Relaxed structures from a DFT study of these cases:
- a 2-atom Zn cluster on bare AlN(10-10)
- a single Zn adatom on bare AlN(10-10)
- a 3-atom Zn cluster on bare AlN(10-10)
- a 4-atom Zn cluster on bare AlN(10-10)
- a 5-atom Zn cluster on bare AlN(10-10)
- a 6-atom Zn cluster on bare AlN(10-10)

They can include metastable forms and reference structures, such as a clean host or a free molecule. Learned potentials proposed many of the starting structures, and made any amorphous part.

A slab (Al48N48Zn3), relaxed in PBEsol with the first 48 atoms held:
99
Lattice="10.556 0 0 -4.6852 8.7729 0 0 0 27.4" pbc="T T F"
N 8.3 0.931 2
N 0.482 2.393 2
N 3.22 3.856 2
N 5.958 5.318 2
N -1.861 6.78 2
N 0.877 8.242 2
Al 1.306 0.851 2.201
Al 4.044 2.313 2.201
Al 6.782 3.775 2.201
Al -1.037 5.237 2.201
Al 1.701 6.699 2.201
Al 4.439 8.161 2.201
Al 6.656 0.716 2.763
N 3.024 0.928 2.84
Al -1.162 2.178 2.763
N 5.762 2.39 2.84
Al 1.576 3.64 2.763
N -2.057 3.853 2.84
Al 4.313 5.102 2.763
N 0.681 5.315 2.84
Al -3.505 6.564 2.763
N 3.419 6.777 2.84
Al -0.767 8.026 2.763
N -4.399 8.239 2.84
N 6.92 0.221 4.64
N -0.898 1.683 4.64
N 1.84 3.146 4.64
N 4.577 4.608 4.64
N -3.241 6.07 4.64
N -0.503 7.532 4.64
Al -0.01 0.019 4.68
Al 2.728 1.482 4.68
Al 5.466 2.944 4.68
Al -2.352 4.406 4.68
Al 0.386 5.868 4.68
Al 3.124 7.33 4.68
Al 5.277 0.003 5.512
N 1.644 0.218 5.535
Al 8.015 1.465 5.512
N 4.381 1.681 5.535
Al 0.197 2.927 5.512
N 7.119 3.143 5.535
Al 2.935 4.389 5.512
N -0.699 4.605 5.535
Al 5.672 5.852 5.512
N 2.039 6.067 5.535
Al -2.146 7.314 5.512
N 4.776 7.529 5.535
Al 1.365 0.745 7.344
N 8.304 0.961 7.332
Al 4.099 2.205 7.344
N 0.479 2.419 7.323
N 3.2 3.872 7.323
N 5.931 5.331 7.331
N -1.877 6.795 7.325
N 0.873 8.264 7.325
Al 6.838 3.656 7.353
Al -0.975 5.115 7.351
Al 1.769 6.58 7.351
Al 4.505 8.048 7.353
Al 6.654 0.746 8.186
N 3.017 0.942 8.236
Al -1.158 2.228 8.214
N 5.737 2.403 8.239
Al 1.552 3.684 8.226
N 8.476 3.879 8.231
Al 4.269 5.126 8.214
N 0.661 5.352 8.219
Al 7.027 6.583 8.186
N 3.409 6.811 8.231
Al -0.776 8.044 8.176
N -4.396 8.266 8.239
N 6.952 0.204 10.029
Al 2.734 1.471 10.047
N -0.86 1.679 10.038
N 1.845 3.136 10.019
N 4.56 4.574 10.038
N 7.312 6.034 10.029
N -0.49 7.508 10.014
Al 5.496 2.927 10.086
Al -2.321 4.357 10.11
Al 0.418 5.808 10.096
Al 3.146 7.277 10.11
Al 5.858 8.758 10.086
Al 5.253 0.066 10.671
Al 7.982 1.586 10.68
Al 5.59 5.946 10.68
Al -2.185 7.368 10.67
N 1.675 0.178 10.934
N 4.397 1.632 10.935
Al 0.168 3.039 10.918
N 7.12 3.12 10.896
Al 2.859 4.476 10.918
N -0.703 4.615 10.889
N 2.033 6.076 10.889
N 4.795 7.516 10.896
Zn 1.127 1.318 12.581
Zn 3.756 2.723 12.582
Zn 2.708 1.526 14.516

A slab (Al48N48Zn3), relaxed in rev-vdW-DF2 with the first 48 atoms held:
99
Lattice="10.556 0 0 -4.6852 8.7729 0 0 0 27.4" pbc="T T F"
N 8.3 0.931 2
N 0.482 2.393 2
N 3.22 3.856 2
N 5.958 5.318 2
N -1.861 6.78 2
N 0.877 8.242 2
Al 1.306 0.851 2.201
Al 4.044 2.313 2.201
Al 6.782 3.775 2.201
Al -1.037 5.237 2.201
Al 1.701 6.699 2.201
Al 4.439 8.161 2.201
Al 6.656 0.716 2.763
N 3.024 0.928 2.84
Al -1.162 2.178 2.763
N 5.762 2.39 2.84
Al 1.576 3.64 2.763
N -2.057 3.853 2.84
Al 4.313 5.102 2.763
N 0.681 5.315 2.84
Al -3.505 6.564 2.763
N 3.419 6.777 2.84
Al -0.767 8.026 2.763
N -4.399 8.239 2.84
N 6.92 0.221 4.64
N -0.898 1.683 4.64
N 1.84 3.146 4.64
N 4.577 4.608 4.64
N -3.241 6.07 4.64
N -0.503 7.532 4.64
Al -0.01 0.019 4.68
Al 2.728 1.482 4.68
Al 5.466 2.944 4.68
Al -2.352 4.406 4.68
Al 0.386 5.868 4.68
Al 3.124 7.33 4.68
Al 5.277 0.003 5.512
N 1.644 0.218 5.535
Al 8.015 1.465 5.512
N 4.381 1.681 5.535
Al 0.197 2.927 5.512
N 7.119 3.143 5.535
Al 2.935 4.389 5.512
N -0.699 4.605 5.535
Al 5.672 5.852 5.512
N 2.039 6.067 5.535
Al -2.146 7.314 5.512
N 4.776 7.529 5.535
N 8.303 0.96 7.336
N 0.479 2.42 7.331
N 3.2 3.873 7.332
N 5.932 5.332 7.336
N -1.876 6.796 7.331
N 0.872 8.263 7.331
Al 1.366 0.744 7.351
Al 4.099 2.204 7.351
Al 6.84 3.656 7.358
Al -0.973 5.114 7.358
Al 1.768 6.578 7.358
Al 4.505 8.047 7.358
Al 6.653 0.745 8.197
Al -1.16 2.225 8.223
N 5.739 2.405 8.248
Al 1.554 3.68 8.243
N 8.477 3.879 8.243
Al 4.273 5.127 8.224
N 0.663 5.349 8.236
Al 7.028 6.583 8.197
N 3.409 6.81 8.243
Al -0.778 8.046 8.189
N -4.399 8.266 8.248
N 3.015 0.945 8.251
N 6.95 0.203 10.045
N 7.313 6.035 10.045
N -0.491 7.509 10.032
Al 2.737 1.466 10.077
N -0.862 1.676 10.054
Al 5.494 2.921 10.101
N 1.846 3.134 10.052
Al -2.324 4.359 10.128
N 4.564 4.574 10.054
Al 0.416 5.811 10.117
Al 3.146 7.281 10.128
Al 5.864 8.757 10.1
Al 5.253 0.065 10.706
Al 7.982 1.579 10.714
Al 5.596 5.942 10.714
Al -2.184 7.368 10.705
Al 0.161 3.033 10.931
N 7.12 3.117 10.914
Al 2.867 4.478 10.932
N -0.703 4.611 10.907
N 2.035 6.074 10.906
N 4.797 7.514 10.914
N 1.673 0.177 10.951
N 4.399 1.633 10.951
Zn 1.054 1.311 12.674
Zn 3.801 2.778 12.674
Zn 2.836 1.281 14.571

A slab (Al48N48Zn4), relaxed in r2SCAN+rVV10 with the first 48 atoms held:
100
Lattice="10.556 0 0 -4.6852 8.7729 0 0 0 27.4" pbc="T T F"
N 8.3 0.931 2
N 0.482 2.393 2
N 3.22 3.856 2
N 5.958 5.318 2
N -1.861 6.78 2
N 0.877 8.242 2
Al 1.306 0.851 2.201
Al 4.044 2.313 2.201
Al 6.782 3.775 2.201
Al -1.037 5.237 2.201
Al 1.701 6.699 2.201
Al 4.439 8.161 2.201
Al 6.656 0.716 2.763
N 3.024 0.928 2.84
Al -1.162 2.178 2.763
N 5.762 2.39 2.84
Al 1.576 3.64 2.763
N -2.057 3.853 2.84
Al 4.313 5.102 2.763
N 0.681 5.315 2.84
Al -3.505 6.564 2.763
N 3.419 6.777 2.84
Al -0.767 8.026 2.763
N -4.399 8.239 2.84
N 6.92 0.221 4.64
N -0.898 1.683 4.64
N 1.84 3.146 4.64
N 4.577 4.608 4.64
N -3.241 6.07 4.64
N -0.503 7.532 4.64
Al -0.01 0.019 4.68
Al 2.728 1.482 4.68
Al 5.466 2.944 4.68
Al -2.352 4.406 4.68
Al 0.386 5.868 4.68
Al 3.124 7.33 4.68
Al 5.277 0.003 5.512
N 1.644 0.218 5.535
Al 8.015 1.465 5.512
N 4.381 1.681 5.535
Al 0.197 2.927 5.512
N 7.119 3.143 5.535
Al 2.935 4.389 5.512
N -0.699 4.605 5.535
Al 5.672 5.852 5.512
N 2.039 6.067 5.535
Al -2.146 7.314 5.512
N 4.776 7.529 5.535
Al 1.36 0.739 7.335
N 8.284 0.952 7.33
Al 4.105 2.192 7.346
N 0.458 2.406 7.316
Al 6.849 3.657 7.347
N 3.201 3.871 7.324
Al -0.974 5.13 7.335
N 5.955 5.341 7.323
Al 1.759 6.595 7.337
N -1.858 6.806 7.316
Al 4.493 8.056 7.337
N 0.869 8.266 7.329
Al 6.633 0.757 8.223
N 2.995 0.947 8.215
Al 9.37 2.209 8.216
N 5.744 2.424 8.218
Al 1.54 3.655 8.184
N -2.056 3.888 8.217
Al 4.304 5.121 8.171
N 0.674 5.339 8.221
Al -3.498 6.601 8.183
N 3.41 6.793 8.226
Al -0.78 8.063 8.215
N 6.14 8.258 8.219
N 6.926 0.204 10.039
N 9.658 1.67 10.025
N 1.819 3.117 9.992
N 4.589 4.587 10.016
Al 0.4 5.846 10.038
N -3.207 6.071 9.992
Al 3.137 7.304 10.047
N -0.494 7.524 10.023
Al 5.871 8.769 10.034
Al 2.756 1.45 10.052
Al 5.493 2.895 10.093
Al 8.217 4.366 10.055
Al 2.887 4.43 10.658
Al 5.664 5.917 10.657
Al 5.217 0.109 10.859
N 1.639 0.2 10.902
Al 7.959 1.57 10.858
N 4.363 1.687 10.858
Al 0.161 2.975 10.892
N 7.126 3.159 10.857
N -0.679 4.597 10.911
N 2.069 6.012 10.898
Al -2.168 7.373 10.888
N 4.805 7.477 10.898
Zn 0.982 1.273 12.513
Zn -1.221 5.746 12.512
Zn 1.482 7.231 12.569
Zn 4.115 8.622 12.575

A slab (Al48N48Zn4), relaxed in r2SCAN+rVV10 with the first 48 atoms held:
100
Lattice="10.556 0 0 -4.6852 8.7729 0 0 0 27.4" pbc="T T F"
N 8.3 0.931 2
N 0.482 2.393 2
N 3.22 3.856 2
N 5.958 5.318 2
N -1.861 6.78 2
N 0.877 8.242 2
Al 1.306 0.851 2.201
Al 4.044 2.313 2.201
Al 6.782 3.775 2.201
Al -1.037 5.237 2.201
Al 1.701 6.699 2.201
Al 4.439 8.161 2.201
Al 6.656 0.716 2.763
N 3.024 0.928 2.84
Al -1.162 2.178 2.763
N 5.762 2.39 2.84
Al 1.576 3.64 2.763
N -2.057 3.853 2.84
Al 4.313 5.102 2.763
N 0.681 5.315 2.84
Al -3.505 6.564 2.763
N 3.419 6.777 2.84
Al -0.767 8.026 2.763
N -4.399 8.239 2.84
N 6.92 0.221 4.64
N -0.898 1.683 4.64
N 1.84 3.146 4.64
N 4.577 4.608 4.64
N -3.241 6.07 4.64
N -0.503 7.532 4.64
Al -0.01 0.019 4.68
Al 2.728 1.482 4.68
Al 5.466 2.944 4.68
Al -2.352 4.406 4.68
Al 0.386 5.868 4.68
Al 3.124 7.33 4.68
Al 5.277 0.003 5.512
N 1.644 0.218 5.535
Al 8.015 1.465 5.512
N 4.381 1.681 5.535
Al 0.197 2.927 5.512
N 7.119 3.143 5.535
Al 2.935 4.389 5.512
N -0.699 4.605 5.535
Al 5.672 5.852 5.512
N 2.039 6.067 5.535
Al -2.146 7.314 5.512
N 4.776 7.529 5.535
Al 1.37 0.739 7.334
N 8.288 0.948 7.322
N 0.48 2.416 7.315
Al 6.834 3.666 7.336
N 3.217 3.882 7.333
Al -0.977 5.132 7.335
N 5.95 5.34 7.32
N -1.877 6.796 7.316
Al 4.5 8.04 7.343
N 0.855 8.257 7.327
Al 4.104 2.2 7.351
Al 1.763 6.583 7.351
Al 6.635 0.737 8.179
N 3.002 0.948 8.23
Al -1.168 2.21 8.163
N 5.756 2.413 8.231
Al 1.559 3.676 8.187
N 8.486 3.872 8.206
Al 4.316 5.147 8.213
N 0.658 5.338 8.226
Al -3.52 6.595 8.213
N 3.406 6.805 8.226
Al -0.805 8.043 8.203
N -4.402 8.267 8.203
N 6.926 0.189 10.026
N -0.865 1.656 9.974
N 1.853 3.119 10.018
Al -2.347 4.41 10.01
N 4.608 4.601 10.039
N -3.241 6.081 10.007
N -0.525 7.521 10.019
Al 5.871 8.712 10.028
Al 2.763 1.446 10.072
Al 5.469 2.915 10.087
Al 0.399 5.861 10.081
Al 3.158 7.282 10.109
Al 7.997 1.53 10.638
Al 5.206 0.096 10.67
Al 2.889 4.5 10.667
Al 0.152 3.011 10.752
N 1.635 0.209 10.941
N 4.394 1.658 10.875
N 7.167 3.101 10.879
N -0.711 4.587 10.866
Al 5.654 5.935 10.928
N 2.039 6.039 10.862
N 4.793 7.529 10.876
Al -2.167 7.327 10.979
Zn 0.867 1.219 12.444
Zn 6.8 4.29 12.607
Zn -1.527 5.666 12.735
Zn -0.931 3.323 13.361

A slab (Al48N48Zn4), relaxed in r2SCAN+rVV10 with the first 48 atoms held:
100
Lattice="10.556 0 0 -4.6852 8.7729 0 0 0 27.4" pbc="T T F"
N 8.3 0.931 2
N 0.482 2.393 2
N 3.22 3.856 2
N 5.958 5.318 2
N -1.861 6.78 2
N 0.877 8.242 2
Al 1.306 0.851 2.201
Al 4.044 2.313 2.201
Al 6.782 3.775 2.201
Al -1.037 5.237 2.201
Al 1.701 6.699 2.201
Al 4.439 8.161 2.201
Al 6.656 0.716 2.763
N 3.024 0.928 2.84
Al -1.162 2.178 2.763
N 5.762 2.39 2.84
Al 1.576 3.64 2.763
N -2.057 3.853 2.84
Al 4.313 5.102 2.763
N 0.681 5.315 2.84
Al -3.505 6.564 2.763
N 3.419 6.777 2.84
Al -0.767 8.026 2.763
N -4.399 8.239 2.84
N 6.92 0.221 4.64
N -0.898 1.683 4.64
N 1.84 3.146 4.64
N 4.577 4.608 4.64
N -3.241 6.07 4.64
N -0.503 7.532 4.64
Al -0.01 0.019 4.68
Al 2.728 1.482 4.68
Al 5.466 2.944 4.68
Al -2.352 4.406 4.68
Al 0.386 5.868 4.68
Al 3.124 7.33 4.68
Al 5.277 0.003 5.512
N 1.644 0.218 5.535
Al 8.015 1.465 5.512
N 4.381 1.681 5.535
Al 0.197 2.927 5.512
N 7.119 3.143 5.535
Al 2.935 4.389 5.512
N -0.699 4.605 5.535
Al 5.672 5.852 5.512
N 2.039 6.067 5.535
Al -2.146 7.314 5.512
N 4.776 7.529 5.535
N 8.298 0.956 7.314
Al 4.093 2.203 7.333
N 0.475 2.421 7.347
Al 6.845 3.674 7.333
N 3.207 3.871 7.319
N 5.951 5.338 7.32
Al 1.748 6.578 7.324
N -1.88 6.801 7.348
Al 4.513 8.056 7.324
N 0.858 8.257 7.313
Al 1.369 0.737 7.354
Al -0.978 5.122 7.355
Al 6.634 0.755 8.146
N 3.412 6.789 8.132
N 3.021 0.958 8.236
Al 9.371 2.204 8.209
N 5.748 2.416 8.195
Al 1.576 3.685 8.221
N 8.475 3.872 8.237
Al 4.301 5.126 8.195
N 0.666 5.345 8.229
Al 7.012 6.59 8.222
Al -0.775 8.059 8.21
N -4.416 8.269 8.23
N 6.925 0.213 9.917
Al 3.135 7.31 9.899
Al 5.485 2.907 9.996
N 4.596 4.573 9.985
Al 2.732 1.442 10.084
N 9.656 1.662 10.061
N 1.879 3.146 10.068
Al -2.321 4.382 10.085
Al 0.411 5.841 10.097
N 7.291 6.039 10.07
N -0.484 7.522 10.062
Al 5.869 8.756 10.099
Al 0.152 3.038 10.685
Al -2.212 7.413 10.686
Al 5.325 0.025 10.816
Al 7.97 1.441 10.808
N 2.082 6.114 10.799
N 4.711 7.521 10.803
N 1.651 0.195 10.868
N 4.424 1.624 10.89
N 7.141 3.076 10.89
Al 2.929 4.504 10.898
N -0.684 4.586 10.869
Al 5.579 5.922 10.902
Zn 3.212 7.109 12.545
Zn 4.203 2.576 12.627
Zn 6.471 3.801 12.621
Zn 4.381 4.963 13.144

A slab (Al48N48Zn4), relaxed in r2SCAN+rVV10 with the first 48 atoms held:
100
Lattice="10.556 0 0 -4.6852 8.7729 0 0 0 27.4" pbc="T T F"
N 8.3 0.931 2
N 0.482 2.393 2
N 3.22 3.856 2
N 5.958 5.318 2
N -1.861 6.78 2
N 0.877 8.242 2
Al 1.306 0.851 2.201
Al 4.044 2.313 2.201
Al 6.782 3.775 2.201
Al -1.037 5.237 2.201
Al 1.701 6.699 2.201
Al 4.439 8.161 2.201
Al 6.656 0.716 2.763
N 3.024 0.928 2.84
Al -1.162 2.178 2.763
N 5.762 2.39 2.84
Al 1.576 3.64 2.763
N -2.057 3.853 2.84
Al 4.313 5.102 2.763
N 0.681 5.315 2.84
Al -3.505 6.564 2.763
N 3.419 6.777 2.84
Al -0.767 8.026 2.763
N -4.399 8.239 2.84
N 6.92 0.221 4.64
N -0.898 1.683 4.64
N 1.84 3.146 4.64
N 4.577 4.608 4.64
N -3.241 6.07 4.64
N -0.503 7.532 4.64
Al -0.01 0.019 4.68
Al 2.728 1.482 4.68
Al 5.466 2.944 4.68
Al -2.352 4.406 4.68
Al 0.386 5.868 4.68
Al 3.124 7.33 4.68
Al 5.277 0.003 5.512
N 1.644 0.218 5.535
Al 8.015 1.465 5.512
N 4.381 1.681 5.535
Al 0.197 2.927 5.512
N 7.119 3.143 5.535
Al 2.935 4.389 5.512
N -0.699 4.605 5.535
Al 5.672 5.852 5.512
N 2.039 6.067 5.535
Al -2.146 7.314 5.512
N 4.776 7.529 5.535
Al 1.365 0.733 7.348
N 8.285 0.95 7.318
Al 4.103 2.19 7.344
N 0.455 2.404 7.333
Al 6.851 3.657 7.344
N 3.201 3.868 7.322
Al -0.971 5.123 7.348
N 5.957 5.34 7.321
Al 1.757 6.594 7.335
N -1.855 6.808 7.333
Al 4.496 8.057 7.336
N 0.87 8.265 7.318
Al 6.633 0.759 8.201
N 3.005 0.95 8.218
Al 9.35 2.198 8.216
N 5.743 2.424 8.197
Al 1.547 3.662 8.177
N -2.064 3.88 8.217
Al 4.303 5.121 8.156
N 0.681 5.345 8.228
Al -3.507 6.601 8.177
N 3.414 6.786 8.21
Al -0.76 8.074 8.216
N 6.132 8.256 8.229
N 6.931 0.2 9.974
N 1.833 3.109 10.017
N 4.587 4.59 9.992
N -3.206 6.055 10.017
Al 3.131 7.316 10.01
Al 0.017 0.004 10.081
Al 2.753 1.433 10.091
N 9.631 1.645 10.061
Al 5.493 2.895 10.06
Al -2.325 4.358 10.09
Al 0.384 5.837 10.08
N -0.455 7.532 10.059
Al 2.897 4.439 10.647
Al 5.652 5.91 10.647
Al 0.116 3.02 10.675
Al -2.177 7.432 10.675
N 4.383 1.687 10.825
N 7.113 3.145 10.827
Al 5.275 0.124 10.897
N 1.648 0.189 10.867
Al 7.915 1.534 10.897
N -0.678 4.585 10.866
N 2.073 6.019 10.894
N 4.798 7.473 10.894
Zn 1.843 7.056 12.66
Zn 4.065 8.236 12.661
Zn 6.576 0.871 13.203
Zn 2.621 8.268 14.935

A slab (Al48N48Zn4), relaxed in r2SCAN+rVV10 with the first 48 atoms held:
100
Lattice="10.556 0 0 -4.6852 8.7729 0 0 0 27.4" pbc="T T F"
N 8.3 0.931 2
N 0.482 2.393 2
N 3.22 3.856 2
N 5.958 5.318 2
N -1.861 6.78 2
N 0.877 8.242 2
Al 1.306 0.851 2.201
Al 4.044 2.313 2.201
Al 6.782 3.775 2.201
Al -1.037 5.237 2.201
Al 1.701 6.699 2.201
Al 4.439 8.161 2.201
Al 6.656 0.716 2.763
N 3.024 0.928 2.84
Al -1.162 2.178 2.763
N 5.762 2.39 2.84
Al 1.576 3.64 2.763
N -2.057 3.853 2.84
Al 4.313 5.102 2.763
N 0.681 5.315 2.84
Al -3.505 6.564 2.763
N 3.419 6.777 2.84
Al -0.767 8.026 2.763
N -4.399 8.239 2.84
N 6.92 0.221 4.64
N -0.898 1.683 4.64
N 1.84 3.146 4.64
N 4.577 4.608 4.64
N -3.241 6.07 4.64
N -0.503 7.532 4.64
Al -0.01 0.019 4.68
Al 2.728 1.482 4.68
Al 5.466 2.944 4.68
Al -2.352 4.406 4.68
Al 0.386 5.868 4.68
Al 3.124 7.33 4.68
Al 5.277 0.003 5.512
N 1.644 0.218 5.535
Al 8.015 1.465 5.512
N 4.381 1.681 5.535
Al 0.197 2.927 5.512
N 7.119 3.143 5.535
Al 2.935 4.389 5.512
N -0.699 4.605 5.535
Al 5.672 5.852 5.512
N 2.039 6.067 5.535
Al -2.146 7.314 5.512
N 4.776 7.529 5.535
N 8.299 0.956 7.312
Al 4.092 2.203 7.333
N 0.475 2.42 7.347
Al 6.846 3.674 7.333
N 3.206 3.872 7.317
N 5.951 5.338 7.316
Al 1.748 6.579 7.324
N -1.879 6.801 7.347
Al 4.513 8.055 7.324
N 0.858 8.257 7.313
Al 1.368 0.736 7.357
Al -0.976 5.122 7.357
Al 6.636 0.754 8.144
N 3.412 6.79 8.137
N 3.021 0.958 8.238
Al 9.372 2.202 8.21
N 5.749 2.414 8.193
Al 1.577 3.685 8.222
N 8.477 3.871 8.238
Al 4.301 5.125 8.189
N 0.669 5.347 8.236
Al 7.013 6.588 8.222
Al -0.776 8.058 8.209
N 6.137 8.267 8.236
N 6.925 0.212 9.916
Al 3.133 7.312 9.903
Al 5.482 2.913 9.992
N 4.594 4.575 9.97
Al 2.728 1.445 10.087
N 9.655 1.66 10.062
N 1.877 3.15 10.065
Al -2.321 4.385 10.086
Al 0.417 5.841 10.109
N 7.291 6.041 10.064
N -0.483 7.521 10.061
Al 5.866 8.752 10.109
Al 0.151 3.038 10.687
Al -2.212 7.413 10.686
Al 5.319 0.035 10.802
Al 7.965 1.448 10.808
N 2.089 6.118 10.828
N 4.707 7.515 10.826
N 1.651 0.195 10.873
N 4.423 1.631 10.891
N 7.137 3.081 10.89
Al 2.943 4.495 10.91
N -0.684 4.586 10.873
Al 5.581 5.902 10.908
Zn 3.313 6.999 12.522
Zn 4.184 2.598 12.619
Zn 6.469 3.814 12.62
Zn 4.404 4.938 13.194

A slab (Al48N48Zn4), relaxed in r2SCAN+rVV10 with the first 48 atoms held:
100
Lattice="10.556 0 0 -4.6852 8.7729 0 0 0 27.4" pbc="T T F"
N 8.3 0.931 2
N 0.482 2.393 2
N 3.22 3.856 2
N 5.958 5.318 2
N -1.861 6.78 2
N 0.877 8.242 2
Al 1.306 0.851 2.201
Al 4.044 2.313 2.201
Al 6.782 3.775 2.201
Al -1.037 5.237 2.201
Al 1.701 6.699 2.201
Al 4.439 8.161 2.201
Al 6.656 0.716 2.763
N 3.024 0.928 2.84
Al -1.162 2.178 2.763
N 5.762 2.39 2.84
Al 1.576 3.64 2.763
N -2.057 3.853 2.84
Al 4.313 5.102 2.763
N 0.681 5.315 2.84
Al -3.505 6.564 2.763
N 3.419 6.777 2.84
Al -0.767 8.026 2.763
N -4.399 8.239 2.84
N 6.92 0.221 4.64
N -0.898 1.683 4.64
N 1.84 3.146 4.64
N 4.577 4.608 4.64
N -3.241 6.07 4.64
N -0.503 7.532 4.64
Al -0.01 0.019 4.68
Al 2.728 1.482 4.68
Al 5.466 2.944 4.68
Al -2.352 4.406 4.68
Al 0.386 5.868 4.68
Al 3.124 7.33 4.68
Al 5.277 0.003 5.512
N 1.644 0.218 5.535
Al 8.015 1.465 5.512
N 4.381 1.681 5.535
Al 0.197 2.927 5.512
N 7.119 3.143 5.535
Al 2.935 4.389 5.512
N -0.699 4.605 5.535
Al 5.672 5.852 5.512
N 2.039 6.067 5.535
Al -2.146 7.314 5.512
N 4.776 7.529 5.535
N 8.299 0.957 7.31
Al 4.093 2.203 7.335
N 0.473 2.42 7.348
Al 6.845 3.674 7.335
N 3.208 3.872 7.322
N 5.951 5.337 7.322
Al 1.746 6.577 7.32
N -1.878 6.803 7.35
Al 4.516 8.056 7.321
N 0.856 8.256 7.309
Al 1.372 0.738 7.356
Al -0.981 5.12 7.356
Al 6.631 0.759 8.137
N 3.417 6.782 8.118
N 3.023 0.96 8.243
Al 9.368 2.202 8.213
N 5.746 2.42 8.2
Al 1.575 3.683 8.222
N 8.472 3.871 8.243
Al 4.305 5.119 8.199
N 0.664 5.342 8.226
Al 7.015 6.589 8.223
Al -0.772 8.061 8.216
N -4.413 8.269 8.227
N 6.921 0.217 9.891
Al 3.131 7.319 9.871
Al 5.492 2.893 10.011
N 4.6 4.568 10.006
Al 2.742 1.438 10.097
N 9.653 1.664 10.063
N 1.882 3.146 10.072
Al -2.325 4.373 10.097
Al 0.401 5.844 10.089
N 7.289 6.036 10.074
N -0.483 7.526 10.066
Al 5.871 8.764 10.092
Al 0.151 3.037 10.686
Al -2.211 7.413 10.688
Al 5.354 0.006 10.848
Al 7.969 1.41 10.828
N 2.074 6.128 10.777
N 4.701 7.538 10.784
N 1.65 0.195 10.872
N 4.434 1.612 10.917
N 7.146 3.062 10.918
Al 2.917 4.522 10.889
N -0.683 4.586 10.872
Al 5.567 5.945 10.895
Zn 3.101 7.245 12.488
Zn 4.181 2.614 12.617
Zn 6.447 3.839 12.614
Zn 4.343 5.027 13.114

A slab (Al48N48Zn4), relaxed in r2SCAN+rVV10 with the first 48 atoms held:
100
Lattice="10.556 0 0 -4.6852 8.7729 0 0 0 27.4" pbc="T T F"
N 8.3 0.931 2
N 0.482 2.393 2
N 3.22 3.856 2
N 5.958 5.318 2
N -1.861 6.78 2
N 0.877 8.242 2
Al 1.306 0.851 2.201
Al 4.044 2.313 2.201
Al 6.782 3.775 2.201
Al -1.037 5.237 2.201
Al 1.701 6.699 2.201
Al 4.439 8.161 2.201
Al 6.656 0.716 2.763
N 3.024 0.928 2.84
Al -1.162 2.178 2.763
N 5.762 2.39 2.84
Al 1.576 3.64 2.763
N -2.057 3.853 2.84
Al 4.313 5.102 2.763
N 0.681 5.315 2.84
Al -3.505 6.564 2.763
N 3.419 6.777 2.84
Al -0.767 8.026 2.763
N -4.399 8.239 2.84
N 6.92 0.221 4.64
N -0.898 1.683 4.64
N 1.84 3.146 4.64
N 4.577 4.608 4.64
N -3.241 6.07 4.64
N -0.503 7.532 4.64
Al -0.01 0.019 4.68
Al 2.728 1.482 4.68
Al 5.466 2.944 4.68
Al -2.352 4.406 4.68
Al 0.386 5.868 4.68
Al 3.124 7.33 4.68
Al 5.277 0.003 5.512
N 1.644 0.218 5.535
Al 8.015 1.465 5.512
N 4.381 1.681 5.535
Al 0.197 2.927 5.512
N 7.119 3.143 5.535
Al 2.935 4.389 5.512
N -0.699 4.605 5.535
Al 5.672 5.852 5.512
N 2.039 6.067 5.535
Al -2.146 7.314 5.512
N 4.776 7.529 5.535
Al 1.361 0.745 7.335
N 8.306 0.961 7.333
Al 4.101 2.208 7.335
N 0.476 2.416 7.317
Al 6.839 3.658 7.348
N 3.204 3.873 7.317
Al -0.978 5.114 7.343
N 5.929 5.329 7.333
Al 1.771 6.582 7.343
N -1.88 6.793 7.321
Al 4.504 8.048 7.348
N 0.877 8.265 7.321
Al 6.654 0.753 8.176
N 3.019 0.938 8.21
Al -1.155 2.228 8.214
N 5.737 2.408 8.229
Al 1.551 3.685 8.201
N 8.478 3.875 8.217
Al 4.268 5.123 8.214
N 0.662 5.35 8.194
Al 7.022 6.587 8.176
N 3.412 6.807 8.218
Al -0.777 8.045 8.156
N -4.4 8.269 8.229
N 6.954 0.208 10.016
Al 2.735 1.469 10.008
N 1.851 3.125 9.974
N 7.307 6.034 10.016
N -0.494 7.516 9.993
N -0.852 1.684 10.056
Al 5.494 2.931 10.08
Al -2.325 4.36 10.091
N 4.551 4.57 10.056
Al 0.412 5.819 10.059
Al 3.146 7.282 10.091
Al 5.857 8.762 10.08
Al 5.255 0.065 10.644
Al -2.186 7.366 10.644
Al 7.982 1.586 10.672
Al 5.59 5.946 10.672
N -0.697 4.615 10.833
N 2.029 6.072 10.833
N 1.676 0.172 10.892
N 4.401 1.628 10.892
Al 0.193 3.051 10.894
N 7.124 3.117 10.865
Al 2.834 4.462 10.894
N 4.795 7.51 10.865
Zn 1.442 1.219 12.654
Zn 3.662 2.406 12.653
Zn 1.474 3.828 13.222
Zn 2.233 2.412 14.914
